Relaxed structures: P-4m2 Ga2AsP(100) [zincblende (110)] on I-42d CuGaSe2(110)

2 cells of Ga2AsP(100) on 1 of CuGaSe2(110), with [01-1] along [1-11]; the film is strained by +1.1% and −0.7% in the plane and +0.2% along its normal. The learned potential PET-MAD placed the film on the substrate, for up to three pairs of terminations. DFT then relaxed up to 6 Å on each side of the interface, with the rest of the substrate held and the rest of the film rigid, and the same atoms of each slab alone.

The strained slab of P-4m2 Ga2AsP(100) [zincblende (110)] alone (12 As, 24 Ga and 12 P atoms), relaxed in r2SCAN+rVV10:
48
Lattice="6.7912 0 0 -2.1829 6.4309 0 0 0 35.84" pbc="T T F"
P 3.387 2.443 6.929
P -1.1 5.659 6.929
Ga 3.151 0.177 7.468
Ga 5.455 3.393 7.468
As 0.141 2.34 9.043
Ga 2.446 3.122 9
As 2.446 5.555 9.043
Ga -2.041 6.337 9.001
P 3.516 2.353 11.002
Ga -1.038 3.182 11.015
P -0.971 5.568 11.002
Ga 1.267 6.398 11.014
As 0.136 2.345 12.963
Ga 2.441 3.13 12.961
As 2.44 5.561 12.963
Ga -2.046 6.345 12.961
P 3.523 2.334 14.921
Ga -1.037 3.163 14.923
P -0.964 5.549 14.921
Ga 1.268 6.378 14.923
As 0.136 2.345 16.883
Ga 2.441 3.13 16.881
As 2.44 5.561 16.883
Ga -2.046 6.345 16.881
P 3.523 2.334 18.841
Ga -1.037 3.163 18.843
P -0.964 5.549 18.841
Ga 1.268 6.378 18.843
As 0.136 2.345 20.803
Ga 2.441 3.13 20.802
As 2.44 5.561 20.803
Ga -2.046 6.345 20.802
P 3.523 2.334 22.761
Ga -1.037 3.163 22.763
P -0.964 5.549 22.761
Ga 1.268 6.378 22.763
As 0.1 2.354 24.749
Ga 2.414 3.128 24.692
As 2.404 5.569 24.749
Ga -2.073 6.343 24.692
P 3.522 2.337 26.646
P -0.965 5.552 26.646
Ga -1.035 3.168 26.786
Ga 1.269 6.383 26.786
Ga 6.58 0.15 28.185
Ga 2.093 3.365 28.185
As -0.01 2.44 28.911
As 2.294 5.655 28.911

The interface (12 As, 12 Cu, 36 Ga, 12 P and 24 Se atoms), relaxed in r2SCAN+rVV10:
96
Lattice="6.7912 0 0 -2.1829 6.4309 0 0 0 60.48" pbc="T T F"
Se 3.39 2.473 7.339
Se -1.146 5.7 7.681
Ga 3.076 0.388 8.259
Cu 5.298 3.41 8.284
Cu 2.5 3.028 9.481
Ga 6.724 0.004 9.678
Se 0.098 2.423 9.694
Se 2.306 5.522 9.689
Se 3.437 2.401 11.625
Ga -1.067 3.226 11.649
Cu 1.205 6.423 11.634
Se -1.071 5.647 11.669
Cu 0 0 13.628
Se 0.021 2.399 13.643
Ga 2.304 3.215 13.628
Se 2.343 5.639 13.612
Ga 3.396 0 15.606
Se 3.435 2.424 15.621
Cu -1.091 3.215 15.606
Se -1.07 5.615 15.59
Ga 0 0 17.583
Se 0.039 2.424 17.568
Cu 2.304 3.215 17.583
Se 2.326 5.615 17.599
Se 3.417 2.399 19.546
Cu 3.396 0 19.561
Ga -1.091 3.215 19.561
Se -1.052 5.639 19.577
Cu 0 0 21.539
Ga 2.304 3.215 21.539
Se 2.343 5.639 21.524
Se 0.021 2.399 21.554
Ga 3.396 0 23.517
Se 3.435 2.424 23.532
Cu -1.091 3.215 23.517
Se -1.07 5.615 23.502
Se 0.032 2.424 25.494
Cu 2.296 3.218 25.486
Se 2.316 5.613 25.51
Ga 4.595 6.427 25.481
Se 3.398 2.389 27.447
Ga 5.664 3.231 27.467
Se -1.057 5.646 27.461
Cu 1.21 6.421 27.48
Se 0.06 2.356 29.445
Se 2.328 5.633 29.435
Cu 4.602 6.367 29.443
Ga 2.391 3.233 29.489
As -1.063 5.619 31.336
As 3.498 2.315 31.435
Ga 1.228 6.295 31.537
Ga -1.033 3.237 31.564
P 0.108 2.318 33.412
Ga 2.325 3.177 33.401
P 2.423 5.548 33.425
Ga -2.128 6.36 33.365
As 3.502 2.328 35.354
Ga -0.983 3.117 35.367
As -0.989 5.55 35.358
Ga 1.317 6.323 35.371
P 0.104 2.329 37.32
Ga 2.335 3.158 37.322
P 2.408 5.544 37.32
Ga -2.152 6.373 37.322
As 3.508 2.34 39.282
Ga -0.978 3.125 39.281
As -0.979 5.556 39.282
Ga 1.326 6.34 39.281
P 0.104 2.329 41.24
Ga 2.335 3.158 41.242
P 2.408 5.544 41.24
Ga -2.152 6.373 41.242
As 3.508 2.34 43.202
Ga -0.978 3.125 43.201
As -0.979 5.556 43.202
Ga 1.326 6.34 43.201
P 0.104 2.329 45.16
Ga 2.335 3.158 45.162
P 2.408 5.544 45.16
Ga -2.152 6.373 45.162
As 3.508 2.34 47.122
Ga -0.978 3.125 47.121
As -0.979 5.556 47.122
Ga 1.326 6.34 47.121
P 0.096 2.349 49.081
Ga 2.333 3.178 49.07
P 2.4 5.565 49.081
Ga -2.154 6.393 49.07
As 3.51 2.336 51.043
As -0.977 5.551 51.043
Ga -0.976 3.117 51.081
Ga 1.328 6.332 51.081
Ga 6.526 0.18 52.618
Ga 2.039 3.395 52.618
P -0.029 2.443 53.152
P 2.275 5.659 53.152

The strained slab of P-4m2 Ga2AsP(100) [zincblende (110)] alone (12 As, 24 Ga and 12 P atoms), relaxed in r2SCAN+rVV10:
48
Lattice="6.7912 0 0 -2.1829 6.4309 0 0 0 35.84" pbc="T T F"
As 3.358 2.425 6.931
As -1.13 5.641 6.931
Ga 3.154 0.137 7.667
Ga 5.459 3.353 7.667
Ga 2.335 3.159 9.055
Ga -2.152 6.375 9.055
P 0.1 2.327 9.193
P 2.404 5.543 9.193
As 3.473 2.346 11.089
As -1.014 5.562 11.089
Ga -1.002 3.121 11.15
Ga 1.302 6.336 11.15
P 0.098 2.331 13.08
Ga 2.33 3.16 13.081
P 2.402 5.546 13.08
Ga -2.158 6.375 13.081
As 3.502 2.342 15.041
Ga -0.984 3.127 15.04
As -0.985 5.558 15.041
Ga 1.321 6.342 15.04
P 0.098 2.331 17
Ga 2.33 3.16 17.001
P 2.402 5.546 17
Ga -2.158 6.375 17.001
As 3.502 2.342 18.961
Ga -0.984 3.127 18.96
As -0.985 5.558 18.961
Ga 1.321 6.342 18.96
P 0.098 2.331 20.92
Ga 2.33 3.16 20.921
P 2.402 5.546 20.92
Ga -2.158 6.375 20.921
As 3.502 2.342 22.881
Ga -0.984 3.127 22.88
As -0.985 5.558 22.881
Ga 1.321 6.342 22.88
P 0.09 2.351 24.84
Ga 2.327 3.18 24.829
P 2.394 5.567 24.84
Ga -2.16 6.395 24.829
As 3.505 2.338 26.802
Ga -0.982 3.119 26.841
As -0.983 5.553 26.802
Ga 1.322 6.334 26.841
Ga 6.521 0.182 28.377
Ga 2.034 3.397 28.377
P -0.035 2.445 28.911
P 2.269 5.66 28.911
